Relaxed structures from a DFT study of Hf(N(CH3)2)2Cp adsorbed on Si-terminated HfSi(210) (axes b < c < a)

They can include metastable forms and reference structures, such as a clean host or a free molecule. Learned potentials proposed many of the starting structures, and made any amorphous part.

A slab (C9H17Hf49N2Si48), relaxed in rev-vdW-DF2 with the first 40 atoms held:
125
Lattice="14.6273 0 0 -0.3528 14.6231 0 0 0 25" pbc="T T F"
Si 0.354 1.42 6
Si 6.852 2.216 6
Si 11.236 5.076 6
Si 3.107 5.872 6
Si 7.491 8.732 6
Si 13.99 9.527 6
Si 3.746 12.387 6
Si 10.244 13.183 6
Hf 12.425 0.544 6.156
Hf 2.293 3.295 6.156
Hf 8.68 4.2 6.156
Hf 13.176 6.951 6.156
Hf 4.935 7.856 6.156
Hf 9.431 10.607 6.156
Hf 1.19 11.512 6.156
Hf 5.686 14.262 6.156
Hf 9.094 0.878 6.669
Hf 13.59 3.629 6.669
Hf 5.349 4.534 6.669
Hf 9.845 7.285 6.669
Hf 1.604 8.19 6.669
Hf 6.1 10.94 6.669
Hf 12.486 11.846 6.669
Hf 2.355 14.596 6.669
Si 4.535 1.957 6.825
Si 11.034 2.753 6.825
Si 0.79 5.613 6.825
Si 7.289 6.409 6.825
Si 11.673 9.269 6.825
Si 3.543 10.065 6.825
Si 7.928 12.925 6.825
Si -0.201 13.721 6.825
Si 4.901 0.217 8.543
Si 9.285 3.077 8.543
Si 1.156 3.873 8.543
Si 5.54 6.732 8.543
Si 12.038 7.528 8.543
Si 1.795 10.388 8.543
Si 8.293 11.184 8.543
Si 12.677 14.044 8.543
Hf 10.113 13.172 8.744
Hf 0.348 1.287 8.755
Hf 6.719 2.211 8.761
Hf 11.236 4.946 8.754
Hf 2.98 5.855 8.771
Hf 7.489 8.598 8.754
Hf 13.85 9.523 8.766
Hf 3.74 12.249 8.753
Hf 11.663 1.626 9.238
Hf 3.394 2.552 9.239
Hf 7.915 5.281 9.231
Hf 14.271 6.213 9.247
Hf 4.165 8.928 9.246
Hf 10.529 9.876 9.248
Hf 0.417 12.591 9.249
Hf 6.791 13.525 9.238
Si 13.509 3.592 9.347
Si 9.764 7.252 9.346
Si 6.014 10.896 9.339
Si 2.264 14.554 9.344
Si 9.086 0.782 9.399
Si 5.326 4.442 9.403
Si 1.565 8.104 9.354
Si 12.444 11.771 9.36
Hf 4.792 0.213 11.205
Si 7.361 1.07 11.178
Hf 9.29 3.004 11.168
Hf 1.073 3.882 11.183
Hf 5.539 6.648 11.189
Hf 11.948 7.547 11.188
Hf 1.789 10.291 11.19
Hf 8.19 11.173 11.178
Hf 12.675 13.971 11.193
Si 13.836 1.936 11.347
Si 10.089 5.59 11.347
Si 2.578 12.883 11.343
Si 3.662 4.718 11.376
Si -0.113 8.393 11.38
Si 6.33 9.224 11.358
Si 10.744 12.082 11.352
Hf 1.477 0.585 11.609
Hf 12.375 4.265 11.612
Hf 2.253 6.977 11.624
Hf 8.628 7.925 11.611
Hf 13.124 10.652 11.63
Hf 4.834 11.516 11.58
Hf 6.057 3.273 11.838
Hf 9.327 14.352 11.864
Si 11.528 1.67 12.02
Si 3.374 2.393 12.036
Si 7.772 5.349 11.997
Si 6.729 13.336 11.988
Si 14.295 6.063 12.066
Si 4.003 8.937 12.07
Si 10.541 9.739 12.062
Si 0.255 12.612 12.065
Hf 7.103 0.667 13.915
H 8.733 2.695 13.962
N 6.617 2.884 14.006
H 8.455 12.46 14.136
H 4.073 13.509 14.098
N 8.929 14.559 14.145
H 10.171 12.841 14.438
H 4.596 3.39 14.454
H 8.177 4.279 14.47
H 10.277 1.78 14.623
C 7.94 3.201 14.554
C 9.132 13.166 14.633
H 5.777 4.708 14.696
C 5.613 3.62 14.803
C 4.791 13.95 14.788
H 11.2 0.323 14.993
C 10.183 0.754 14.993
H 6.334 12.342 15.033
H 4.234 1.317 15.173
C 5.979 13.338 15.282
C 5.032 0.607 15.372
H 8.032 2.909 15.621
H 8.974 13.097 15.725
H 5.679 3.38 15.879
H 9.824 0.776 16.041
C 6.144 0.793 16.239
C 6.585 14.245 16.191
H 7.491 14.075 16.766
H 6.343 1.665 16.857

A slab (C9H17Hf49N2Si48), relaxed in rev-vdW-DF2 with the first 40 atoms held:
125
Lattice="14.6273 0 0 -0.3528 14.6231 0 0 0 25" pbc="T T F"
Si 0.354 1.42 6
Si 6.852 2.216 6
Si 11.236 5.076 6
Si 3.107 5.872 6
Si 7.491 8.732 6
Si 13.99 9.527 6
Si 3.746 12.387 6
Si 10.244 13.183 6
Hf 12.425 0.544 6.156
Hf 2.293 3.295 6.156
Hf 8.68 4.2 6.156
Hf 13.176 6.951 6.156
Hf 4.935 7.856 6.156
Hf 9.431 10.607 6.156
Hf 1.19 11.512 6.156
Hf 5.686 14.262 6.156
Hf 9.094 0.878 6.669
Hf 13.59 3.629 6.669
Hf 5.349 4.534 6.669
Hf 9.845 7.285 6.669
Hf 1.604 8.19 6.669
Hf 6.1 10.94 6.669
Hf 12.486 11.846 6.669
Hf 2.355 14.596 6.669
Si 4.535 1.957 6.825
Si 11.034 2.753 6.825
Si 0.79 5.613 6.825
Si 7.289 6.409 6.825
Si 11.673 9.269 6.825
Si 3.543 10.065 6.825
Si 7.928 12.925 6.825
Si -0.201 13.721 6.825
Si 4.901 0.217 8.543
Si 9.285 3.077 8.543
Si 1.156 3.873 8.543
Si 5.54 6.732 8.543
Si 12.038 7.528 8.543
Si 1.795 10.388 8.543
Si 8.293 11.184 8.543
Si 12.677 14.044 8.543
Hf 3.749 12.249 8.744
Hf 0.35 1.284 8.761
Hf 6.708 2.217 8.757
Hf 11.234 4.944 8.756
Hf 2.979 5.856 8.771
Hf 7.488 8.598 8.754
Hf 13.853 9.521 8.762
Hf 10.109 13.176 8.764
Hf 3.395 2.559 9.23
Hf 7.914 5.282 9.22
Hf 14.27 6.211 9.245
Hf 4.166 8.931 9.247
Hf 10.529 9.869 9.241
Hf 0.42 12.598 9.244
Hf 6.79 13.528 9.214
Si 9.075 0.79 9.349
Hf 11.657 1.631 9.254
Si 9.764 7.251 9.344
Si 6.016 10.896 9.347
Si 13.505 3.591 9.351
Si 5.323 4.446 9.407
Si 1.565 8.102 9.352
Si 12.444 11.768 9.357
Si 2.281 14.559 9.36
Si 7.349 1.069 11.166
Hf 9.276 2.992 11.177
Hf 1.062 3.885 11.179
Hf 5.531 6.658 11.188
Hf 11.945 7.535 11.187
Hf 1.786 10.285 11.183
Hf 8.22 11.152 11.168
Hf 12.677 13.962 11.195
Si 10.081 5.583 11.348
Si 2.555 12.872 11.276
Hf 4.797 0.183 11.375
Si 13.822 1.932 11.365
Si 3.655 4.731 11.374
Si -0.118 8.386 11.369
Si 6.329 9.233 11.361
Si 10.762 12.066 11.385
Hf 1.465 0.583 11.615
Hf 12.367 4.258 11.618
Hf 2.249 6.987 11.628
Hf 8.627 7.92 11.608
Hf 13.132 10.646 11.627
Hf 4.845 11.537 11.607
Hf 9.363 14.325 11.669
Hf 6.044 3.282 11.852
Si 6.837 13.322 11.923
Si 3.351 2.424 11.998
Si 7.758 5.355 11.966
Si 11.499 1.659 12.07
Si 14.287 6.061 12.065
Si 4.002 8.95 12.074
Si 10.55 9.721 12.063
Si 0.263 12.603 12.067
Hf 6.918 0.668 13.827
H 5.251 12.364 13.755
H 3.43 12.557 13.878
N 4.543 14.386 13.869
N 6.566 2.92 14.067
H 8.696 3.21 14.073
H 9.517 13.754 14.107
C 4.414 12.957 14.196
H 3.807 1.484 14.503
H 4.485 3.221 14.486
H 7.749 4.645 14.498
H 2.53 14.597 14.528
C 7.797 3.548 14.611
C 3.881 0.417 14.72
C 8.662 14.135 14.688
H 7.344 12.332 14.818
C 5.468 3.438 14.921
H 5.552 4.537 15.003
C 7.559 13.35 15.134
H 9.682 1.565 15.231
H 4.496 12.768 15.284
C 8.958 0.765 15.351
H 7.918 3.326 15.687
H 4.102 0.274 15.798
H 5.51 3.021 15.946
C 6.817 14.127 16.054
C 7.805 0.77 16.181
H 5.924 13.811 16.589
H 7.485 1.576 16.836

A slab (C9H17Hf49N2Si48), relaxed in rev-vdW-DF2 with the first 40 atoms held:
125
Lattice="14.6273 0 0 -0.3528 14.6231 0 0 0 25" pbc="T T F"
Si 0.354 1.42 6
Si 6.852 2.216 6
Si 11.236 5.076 6
Si 3.107 5.872 6
Si 7.491 8.732 6
Si 13.99 9.527 6
Si 3.746 12.387 6
Si 10.244 13.183 6
Hf 12.425 0.544 6.156
Hf 2.293 3.295 6.156
Hf 8.68 4.2 6.156
Hf 13.176 6.951 6.156
Hf 4.935 7.856 6.156
Hf 9.431 10.607 6.156
Hf 1.19 11.512 6.156
Hf 5.686 14.262 6.156
Hf 9.094 0.878 6.669
Hf 13.59 3.629 6.669
Hf 5.349 4.534 6.669
Hf 9.845 7.285 6.669
Hf 1.604 8.19 6.669
Hf 6.1 10.94 6.669
Hf 12.486 11.846 6.669
Hf 2.355 14.596 6.669
Si 4.535 1.957 6.825
Si 11.034 2.753 6.825
Si 0.79 5.613 6.825
Si 7.289 6.409 6.825
Si 11.673 9.269 6.825
Si 3.543 10.065 6.825
Si 7.928 12.925 6.825
Si -0.201 13.721 6.825
Si 4.901 0.217 8.543
Si 9.285 3.077 8.543
Si 1.156 3.873 8.543
Si 5.54 6.732 8.543
Si 12.038 7.528 8.543
Si 1.795 10.388 8.543
Si 8.293 11.184 8.543
Si 12.677 14.044 8.543
Hf 3.749 12.249 8.744
Hf 0.35 1.284 8.761
Hf 6.708 2.217 8.757
Hf 11.234 4.944 8.756
Hf 2.979 5.856 8.771
Hf 7.488 8.598 8.754
Hf 13.853 9.521 8.762
Hf 10.109 13.176 8.764
Hf 3.394 2.559 9.23
Hf 7.913 5.281 9.22
Hf 14.27 6.211 9.245
Hf 4.166 8.931 9.247
Hf 10.529 9.869 9.241
Hf 0.42 12.598 9.244
Hf 6.79 13.528 9.213
Si 9.075 0.79 9.349
Hf 11.657 1.631 9.254
Si 9.764 7.251 9.344
Si 6.016 10.896 9.348
Si 13.505 3.591 9.351
Si 5.323 4.446 9.407
Si 1.565 8.102 9.352
Si 12.444 11.768 9.357
Si 2.281 14.559 9.36
Si 7.349 1.07 11.165
Hf 9.276 2.992 11.177
Hf 1.062 3.884 11.179
Hf 5.531 6.658 11.188
Hf 11.945 7.535 11.187
Hf 1.786 10.285 11.183
Hf 8.22 11.152 11.168
Hf 12.677 13.962 11.195
Si 10.081 5.583 11.348
Si 2.555 12.872 11.276
Hf 4.798 0.182 11.375
Si 13.822 1.932 11.365
Si 3.655 4.731 11.375
Si -0.117 8.386 11.369
Si 6.329 9.233 11.361
Si 10.762 12.066 11.385
Hf 1.465 0.583 11.615
Hf 12.367 4.258 11.618
Hf 2.25 6.987 11.628
Hf 8.627 7.92 11.608
Hf 13.132 10.646 11.627
Hf 4.846 11.537 11.609
Hf 9.364 14.326 11.669
Hf 6.043 3.282 11.851
Si 6.838 13.323 11.922
Si 3.351 2.423 11.998
Si 7.758 5.354 11.966
Si 11.499 1.659 12.07
Si 14.287 6.061 12.065
Si 4.002 8.95 12.074
Si 10.55 9.721 12.063
Si 0.263 12.602 12.067
Hf 6.919 0.671 13.826
H 5.276 12.361 13.752
H 3.452 12.536 13.869
N 4.549 14.375 13.867
N 6.553 2.921 14.07
H 8.678 3.236 14.086
H 9.535 13.785 14.103
C 4.432 12.944 14.191
H 3.791 1.46 14.501
H 4.467 3.194 14.483
H 7.713 4.658 14.511
H 2.533 14.561 14.526
C 7.773 3.561 14.621
C 3.879 0.394 14.718
C 8.674 14.157 14.682
H 7.375 12.34 14.808
C 5.446 3.425 14.919
H 5.514 4.526 15.001
C 7.579 13.359 15.127
H 9.673 1.593 15.23
C 8.958 0.784 15.349
H 4.511 12.752 15.279
H 7.892 3.337 15.696
H 4.101 0.254 15.796
H 5.491 3.01 15.946
C 6.83 14.126 16.049
C 7.806 0.775 16.179
H 5.941 13.799 16.583
H 7.477 1.577 16.836

A slab (C9H17Hf49N2Si48), relaxed in rev-vdW-DF2 with the first 40 atoms held:
125
Lattice="14.6273 0 0 -0.3528 14.6231 0 0 0 25" pbc="T T F"
Si 0.354 1.42 6
Si 6.852 2.216 6
Si 11.236 5.076 6
Si 3.107 5.872 6
Si 7.491 8.732 6
Si 13.99 9.527 6
Si 3.746 12.387 6
Si 10.244 13.183 6
Hf 12.425 0.544 6.156
Hf 2.293 3.295 6.156
Hf 8.68 4.2 6.156
Hf 13.176 6.951 6.156
Hf 4.935 7.856 6.156
Hf 9.431 10.607 6.156
Hf 1.19 11.512 6.156
Hf 5.686 14.262 6.156
Hf 9.094 0.878 6.669
Hf 13.59 3.629 6.669
Hf 5.349 4.534 6.669
Hf 9.845 7.285 6.669
Hf 1.604 8.19 6.669
Hf 6.1 10.94 6.669
Hf 12.486 11.846 6.669
Hf 2.355 14.596 6.669
Si 4.535 1.957 6.825
Si 11.034 2.753 6.825
Si 0.79 5.613 6.825
Si 7.289 6.409 6.825
Si 11.673 9.269 6.825
Si 3.543 10.065 6.825
Si 7.928 12.925 6.825
Si -0.201 13.721 6.825
Si 4.901 0.217 8.543
Si 9.285 3.077 8.543
Si 1.156 3.873 8.543
Si 5.54 6.732 8.543
Si 12.038 7.528 8.543
Si 1.795 10.388 8.543
Si 8.293 11.184 8.543
Si 12.677 14.044 8.543
Hf 7.489 8.599 8.75
Hf 3.746 12.258 8.745
Hf 0.347 1.291 8.757
Hf 6.713 2.216 8.765
Hf 11.225 4.943 8.757
Hf 2.968 5.866 8.757
Hf 13.859 9.519 8.77
Hf 10.119 13.168 8.771
Hf 11.656 1.621 9.247
Hf 7.906 5.28 9.248
Hf 14.272 6.208 9.216
Hf 4.171 8.928 9.236
Hf 10.532 9.867 9.239
Hf 0.416 12.595 9.245
Hf 6.782 13.524 9.245
Hf 3.392 2.566 9.252
Si 13.5 3.587 9.346
Si 9.754 7.243 9.345
Si 6.017 10.9 9.344
Si 2.266 14.568 9.347
Si 9.056 0.794 9.352
Si 5.305 4.462 9.359
Si 1.577 8.094 9.405
Si 12.462 11.753 9.416
Hf 4.813 0.245 11.187
Hf 9.285 2.991 11.189
Hf 1.052 3.884 11.181
Hf 5.53 6.673 11.192
Hf 11.93 7.528 11.167
Hf 1.784 10.321 11.164
Hf 8.21 11.203 11.181
Hf 12.689 13.962 11.194
Si -0.127 8.378 11.296
Si 6.346 9.256 11.344
Si 2.603 12.913 11.316
Si 7.381 1.087 11.378
Si 13.826 1.929 11.367
Si 3.609 4.766 11.372
Si 10.069 5.581 11.366
Si 10.8 12.045 11.379
Hf 1.492 0.615 11.618
Hf 5.991 3.347 11.627
Hf 12.342 4.239 11.607
Hf 8.619 7.912 11.611
Hf 4.886 11.588 11.598
Hf 9.397 14.301 11.623
Hf 2.208 7.025 11.847
Hf 13.193 10.595 11.863
Si 14.229 6.04 11.962
Si 4.017 9.014 12.006
Si 10.518 9.724 12.039
Si 0.293 12.661 12.022
Si 11.503 1.637 12.064
Si 3.404 2.426 12.067
Si 7.743 5.313 12.062
Si 6.806 13.383 12.065
H 13.084 7.919 14.037
Hf 1.101 9.512 14
N 1.86 7.377 14.146
N 13.525 10.011 14.08
H 3.105 11.995 14.177
H 3.984 7.626 14.359
H 13.362 12.116 14.424
H 3.409 5.949 14.508
H -0.139 6.671 14.51
C 12.856 8.812 14.637
H 11.758 8.936 14.607
H 11.84 11.199 14.605
C 3.171 7.004 14.746
H 1.125 5.478 14.807
C 12.931 11.173 14.785
C 0.879 6.552 14.896
C 2.602 11.328 14.872
H 4.061 9.66 15.15
H 0.697 12.42 15.239
C 3.103 10.108 15.399
C 1.327 11.56 15.447
H 13.151 8.637 15.692
H 3.141 7.084 15.849
H 13.08 11.111 15.879
H 0.892 6.816 15.972
C 2.135 9.589 16.297
C 1.036 10.481 16.322
H 2.216 8.67 16.872
H 0.136 10.358 16.92
